Relaxed structures from a DFT study of the etch step *CuI + *I → CuI2(g) (the Cu is an adatom, and takes I from the terrace) on Cu(111) with 1.1 I per nm² on its terrace

They can include metastable forms and reference structures, such as a clean host or a free molecule. Learned potentials proposed many of the starting structures, and made any amorphous part.

A slab (Cu65I2), relaxed in r2SCAN+rVV10 with the first 32 atoms held:
67
Lattice="10.07 0 0 -5.035 8.7209 0 0 0 22.5" pbc="T T F"
Cu 0 1.454 6
Cu 2.518 1.454 6
Cu 5.035 1.454 6
Cu 7.553 1.454 6
Cu -1.259 3.634 6
Cu 1.259 3.634 6
Cu 3.776 3.634 6
Cu 6.294 3.634 6
Cu -2.517 5.814 6
Cu 0 5.814 6
Cu 2.517 5.814 6
Cu 5.035 5.814 6
Cu -3.776 7.994 6
Cu -1.259 7.994 6
Cu 1.259 7.994 6
Cu 3.776 7.994 6
Cu 1.259 0.727 8.056
Cu 3.776 0.727 8.056
Cu 6.294 0.727 8.056
Cu 8.811 0.727 8.056
Cu 0 2.907 8.056
Cu 2.517 2.907 8.056
Cu 5.035 2.907 8.056
Cu 7.552 2.907 8.056
Cu -1.259 5.087 8.056
Cu 1.259 5.087 8.056
Cu 3.776 5.087 8.056
Cu 6.294 5.087 8.056
Cu -2.518 7.267 8.056
Cu 0 7.267 8.056
Cu 2.518 7.267 8.056
Cu 5.035 7.267 8.056
Cu 5.034 0.016 10.118
Cu 10.06 0.001 10.104
Cu -1.265 2.196 10.111
Cu 1.25 2.2 10.115
Cu 3.779 2.171 10.092
Cu 6.28 2.188 10.121
Cu -0.005 4.367 10.114
Cu 2.497 4.367 10.101
Cu 5.039 4.362 10.08
Cu 7.545 4.353 10.135
Cu -3.779 6.545 10.088
Cu -1.251 6.536 10.102
Cu 1.249 6.534 10.117
Cu 3.765 6.546 10.076
Cu -2.524 8.719 10.086
Cu 2.516 8.717 10.1
Cu -0.006 1.429 12.131
Cu 2.498 1.429 12.114
Cu 7.559 1.428 12.122
Cu 3.749 3.599 12.054
Cu -2.538 5.844 12.118
Cu 5.044 5.862 12.094
Cu -3.778 8.003 12.138
Cu -1.272 8.008 12.129
Cu 1.257 8.007 12.133
Cu 5.025 1.439 12.202
Cu -1.281 3.616 12.168
Cu 1.28 3.63 12.192
Cu 6.285 3.643 12.185
Cu 2.532 5.848 12.16
Cu -0.012 5.856 12.174
Cu 3.771 7.986 12.171
Cu 3.88 4.971 13.953
I -0.061 4.37 14.396
I 5.287 2.936 14.634

A slab (Cu65I2), relaxed in r2SCAN+rVV10 with the first 32 atoms held:
67
Lattice="10.07 0 0 -5.035 8.7209 0 0 0 22.5" pbc="T T F"
Cu 0 1.454 6
Cu 2.518 1.454 6
Cu 5.035 1.454 6
Cu 7.553 1.454 6
Cu -1.259 3.634 6
Cu 1.259 3.634 6
Cu 3.776 3.634 6
Cu 6.294 3.634 6
Cu -2.517 5.814 6
Cu 0 5.814 6
Cu 2.517 5.814 6
Cu 5.035 5.814 6
Cu -3.776 7.994 6
Cu -1.259 7.994 6
Cu 1.259 7.994 6
Cu 3.776 7.994 6
Cu 1.259 0.727 8.056
Cu 3.776 0.727 8.056
Cu 6.294 0.727 8.056
Cu 8.811 0.727 8.056
Cu 0 2.907 8.056
Cu 2.517 2.907 8.056
Cu 5.035 2.907 8.056
Cu 7.552 2.907 8.056
Cu -1.259 5.087 8.056
Cu 1.259 5.087 8.056
Cu 3.776 5.087 8.056
Cu 6.294 5.087 8.056
Cu -2.518 7.267 8.056
Cu 0 7.267 8.056
Cu 2.518 7.267 8.056
Cu 5.035 7.267 8.056
Cu -0.002 0.014 10.108
Cu 2.522 0.009 10.134
Cu 5.033 -0.001 10.115
Cu -1.252 2.176 10.115
Cu 1.254 2.171 10.095
Cu 3.767 2.173 10.133
Cu 6.278 2.175 10.108
Cu -0.019 4.368 10.074
Cu 2.515 4.362 10.068
Cu 5.033 4.366 10.085
Cu 7.542 4.365 10.082
Cu 1.26 6.547 10.12
Cu 3.77 6.54 10.101
Cu 6.279 6.543 10.104
Cu -1.261 6.555 10.115
Cu 2.502 8.714 10.111
Cu 1.203 3.659 12.038
Cu 7.56 1.464 12.124
Cu -1.295 3.65 12.117
Cu 6.293 3.65 12.123
Cu 3.801 3.663 12.108
Cu -2.536 5.808 12.129
Cu -0.006 5.798 12.142
Cu -3.795 7.972 12.129
Cu 3.784 7.987 12.126
Cu -0.024 1.451 12.2
Cu 2.496 1.469 12.19
Cu 5.042 1.486 12.173
Cu 2.537 5.807 12.179
Cu 5.028 5.813 12.166
Cu -1.284 7.972 12.177
Cu 1.295 7.973 12.171
Cu 2.4 4.177 13.966
I 0.034 8.702 14.375
I 1.236 1.982 14.626

A slab (Cu65I2), relaxed in r2SCAN+rVV10 with the first 32 atoms held:
67
Lattice="10.07 0 0 -5.035 8.7209 0 0 0 22.5" pbc="T T F"
Cu 0 1.454 6
Cu 2.518 1.454 6
Cu 5.035 1.454 6
Cu 7.553 1.454 6
Cu -1.259 3.634 6
Cu 1.259 3.634 6
Cu 3.776 3.634 6
Cu 6.294 3.634 6
Cu -2.517 5.814 6
Cu 0 5.814 6
Cu 2.517 5.814 6
Cu 5.035 5.814 6
Cu -3.776 7.994 6
Cu -1.259 7.994 6
Cu 1.259 7.994 6
Cu 3.776 7.994 6
Cu 1.259 0.727 8.056
Cu 3.776 0.727 8.056
Cu 6.294 0.727 8.056
Cu 8.811 0.727 8.056
Cu 0 2.907 8.056
Cu 2.517 2.907 8.056
Cu 5.035 2.907 8.056
Cu 7.552 2.907 8.056
Cu -1.259 5.087 8.056
Cu 1.259 5.087 8.056
Cu 3.776 5.087 8.056
Cu 6.294 5.087 8.056
Cu -2.518 7.267 8.056
Cu 0 7.267 8.056
Cu 2.518 7.267 8.056
Cu 5.035 7.267 8.056
Cu 5.024 0.009 10.12
Cu 7.552 0.009 10.111
Cu 10.055 0.015 10.118
Cu 1.234 2.182 10.102
Cu 3.78 2.184 10.077
Cu 6.289 2.168 10.139
Cu 8.808 2.181 10.111
Cu -0.001 4.361 10.097
Cu 2.51 4.365 10.074
Cu 5.027 4.362 10.084
Cu 7.549 4.362 10.09
Cu 1.259 6.537 10.108
Cu 6.285 6.538 10.091
Cu -1.261 6.558 10.119
Cu 3.765 6.557 10.129
Cu -2.518 8.714 10.088
Cu 2.493 1.421 12.048
Cu -1.268 3.67 12.12
Cu 3.781 3.673 12.099
Cu 6.288 3.66 12.122
Cu -2.525 5.813 12.139
Cu -0.007 5.817 12.141
Cu 5.04 5.803 12.131
Cu -3.78 7.959 12.103
Cu 1.254 7.967 12.113
Cu 0.031 1.489 12.204
Cu 5.028 1.47 12.186
Cu 7.533 1.48 12.17
Cu 1.247 3.669 12.155
Cu 2.506 5.791 12.167
Cu -1.266 7.978 12.204
Cu 3.773 7.952 12.184
Cu 2.563 2.786 13.945
I 8.768 0.701 14.39
I 3.996 0.753 14.618

A molecule (CuI2, net moment 1 μB), relaxed in r2SCAN+rVV10:
3
CuI2
Cu 0 0.004 -0.004
I 2.351 0.027 -0.058
I -2.351 -0.031 0.062

A slab (Cu65I2), relaxed in r2SCAN+rVV10 with the first 32 atoms held:
67
Lattice="10.07 0 0 -5.035 8.7209 0 0 0 22.5" pbc="T T F"
Cu 0 1.454 6
Cu 2.518 1.454 6
Cu 5.035 1.454 6
Cu 7.553 1.454 6
Cu -1.259 3.634 6
Cu 1.259 3.634 6
Cu 3.776 3.634 6
Cu 6.294 3.634 6
Cu -2.517 5.814 6
Cu 0 5.814 6
Cu 2.517 5.814 6
Cu 5.035 5.814 6
Cu -3.776 7.994 6
Cu -1.259 7.994 6
Cu 1.259 7.994 6
Cu 3.776 7.994 6
Cu 1.259 0.727 8.056
Cu 3.776 0.727 8.056
Cu 6.294 0.727 8.056
Cu 8.811 0.727 8.056
Cu 0 2.907 8.056
Cu 2.517 2.907 8.056
Cu 5.035 2.907 8.056
Cu 7.552 2.907 8.056
Cu -1.259 5.087 8.056
Cu 1.259 5.087 8.056
Cu 3.776 5.087 8.056
Cu 6.294 5.087 8.056
Cu -2.518 7.267 8.056
Cu 0 7.267 8.056
Cu 2.518 7.267 8.056
Cu 5.035 7.267 8.056
Cu 2.51 0 10.09
Cu 5.028 0 10.094
Cu 7.548 -0.001 10.094
Cu 10.065 0 10.09
Cu -1.266 2.199 10.123
Cu 1.252 2.176 10.088
Cu 3.769 2.199 10.123
Cu 6.287 2.181 10.096
Cu -2.516 4.37 10.12
Cu -0.016 4.365 10.095
Cu 2.521 4.366 10.095
Cu 5.02 4.369 10.12
Cu -1.273 6.543 10.097
Cu 1.252 6.539 10.101
Cu 3.78 6.543 10.097
Cu 6.288 6.528 10.137
Cu -0.001 1.441 12.134
Cu 2.504 1.442 12.134
Cu 5.032 1.443 12.137
Cu 7.54 1.443 12.139
Cu 1.252 3.602 12.083
Cu 6.286 3.608 12.112
Cu -0.012 5.849 12.113
Cu 2.518 5.851 12.11
Cu -3.784 8.003 12.138
Cu -1.273 8.022 12.117
Cu 1.251 8.007 12.138
Cu 3.775 8.023 12.117
Cu -1.265 3.607 12.199
Cu 3.767 3.611 12.198
Cu -2.53 5.824 12.186
Cu 5.037 5.825 12.186
Cu 1.259 5.093 14.05
I -1.203 4.982 14.611
I 3.721 4.994 14.61

A slab (Cu65I2), relaxed in r2SCAN+rVV10 with the first 32 atoms held:
67
Lattice="10.07 0 0 -5.035 8.7209 0 0 0 22.5" pbc="T T F"
Cu 0 1.454 6
Cu 2.518 1.454 6
Cu 5.035 1.454 6
Cu 7.553 1.454 6
Cu -1.259 3.634 6
Cu 1.259 3.634 6
Cu 3.776 3.634 6
Cu 6.294 3.634 6
Cu -2.517 5.814 6
Cu 0 5.814 6
Cu 2.517 5.814 6
Cu 5.035 5.814 6
Cu -3.776 7.994 6
Cu -1.259 7.994 6
Cu 1.259 7.994 6
Cu 3.776 7.994 6
Cu 1.259 0.727 8.056
Cu 3.776 0.727 8.056
Cu 6.294 0.727 8.056
Cu 8.811 0.727 8.056
Cu 0 2.907 8.056
Cu 2.517 2.907 8.056
Cu 5.035 2.907 8.056
Cu 7.552 2.907 8.056
Cu -1.259 5.087 8.056
Cu 1.259 5.087 8.056
Cu 3.776 5.087 8.056
Cu 6.294 5.087 8.056
Cu -2.518 7.267 8.056
Cu 0 7.267 8.056
Cu 2.518 7.267 8.056
Cu 5.035 7.267 8.056
Cu 2.513 0.015 10.111
Cu 5.032 0.005 10.13
Cu 10.064 0.005 10.091
Cu 1.263 2.175 10.101
Cu 3.77 2.176 10.104
Cu 6.274 2.181 10.117
Cu 8.803 2.183 10.092
Cu -0.009 4.377 10.102
Cu 2.513 4.366 10.096
Cu 5.032 4.36 10.097
Cu 7.547 4.366 10.091
Cu -1.254 6.54 10.11
Cu 1.248 6.546 10.105
Cu 3.768 6.548 10.099
Cu 6.29 6.546 10.091
Cu 2.504 8.714 10.116
Cu -0.02 1.455 12.128
Cu 7.552 1.459 12.141
Cu -1.274 3.628 12.13
Cu 1.23 3.624 12.092
Cu 6.311 3.646 12.124
Cu 3.802 3.651 12.111
Cu -2.536 5.814 12.131
Cu 2.539 5.836 12.117
Cu 5.041 5.824 12.139
Cu -3.793 7.99 12.132
Cu -1.286 7.986 12.117
Cu 3.789 8.013 12.123
Cu 2.489 1.446 12.19
Cu 5.04 1.456 12.184
Cu -0.027 5.807 12.189
Cu 1.257 8.008 12.18
Cu 2.529 4.358 14.064
I 3.672 2.17 14.603
I 1.203 6.437 14.607

A slab (Cu65I2), relaxed in r2SCAN+rVV10 with the first 32 atoms held:
67
Lattice="10.07 0 0 -5.035 8.7209 0 0 0 22.5" pbc="T T F"
Cu 0 1.454 6
Cu 2.518 1.454 6
Cu 5.035 1.454 6
Cu 7.553 1.454 6
Cu -1.259 3.634 6
Cu 1.259 3.634 6
Cu 3.776 3.634 6
Cu 6.294 3.634 6
Cu -2.517 5.814 6
Cu 0 5.814 6
Cu 2.517 5.814 6
Cu 5.035 5.814 6
Cu -3.776 7.994 6
Cu -1.259 7.994 6
Cu 1.259 7.994 6
Cu 3.776 7.994 6
Cu 1.259 0.727 8.056
Cu 3.776 0.727 8.056
Cu 6.294 0.727 8.056
Cu 8.811 0.727 8.056
Cu 0 2.907 8.056
Cu 2.517 2.907 8.056
Cu 5.035 2.907 8.056
Cu 7.552 2.907 8.056
Cu -1.259 5.087 8.056
Cu 1.259 5.087 8.056
Cu 3.776 5.087 8.056
Cu 6.294 5.087 8.056
Cu -2.518 7.267 8.056
Cu 0 7.267 8.056
Cu 2.518 7.267 8.056
Cu 5.035 7.267 8.056
Cu 2.514 0.011 10.108
Cu 5.037 0.005 10.134
Cu 1.267 2.179 10.112
Cu 3.77 2.165 10.091
Cu 6.274 2.182 10.118
Cu 8.806 2.182 10.095
Cu -0.005 4.361 10.096
Cu 2.511 4.367 10.093
Cu 5.03 4.362 10.087
Cu 7.547 4.364 10.098
Cu -1.269 6.545 10.09
Cu 6.285 6.547 10.098
Cu 1.25 6.551 10.096
Cu 3.769 6.553 10.103
Cu 2.514 8.713 10.121
Cu 5.014 8.716 10.123
Cu -0.005 1.469 12.136
Cu 7.555 1.481 12.126
Cu -1.264 3.639 12.141
Cu 1.236 3.646 12.129
Cu 3.78 3.617 12.066
Cu 6.306 3.653 12.136
Cu -2.527 5.818 12.141
Cu -0.035 5.809 12.119
Cu 2.482 5.818 12.106
Cu 5.046 5.81 12.133
Cu -3.774 7.992 12.135
Cu -1.271 7.975 12.132
Cu 2.499 1.44 12.179
Cu 5.043 1.442 12.188
Cu 1.244 7.999 12.179
Cu 3.792 8.02 12.199
Cu 3.619 4.908 14.06
I 3.871 2.408 14.577
I 2.748 7.211 14.616
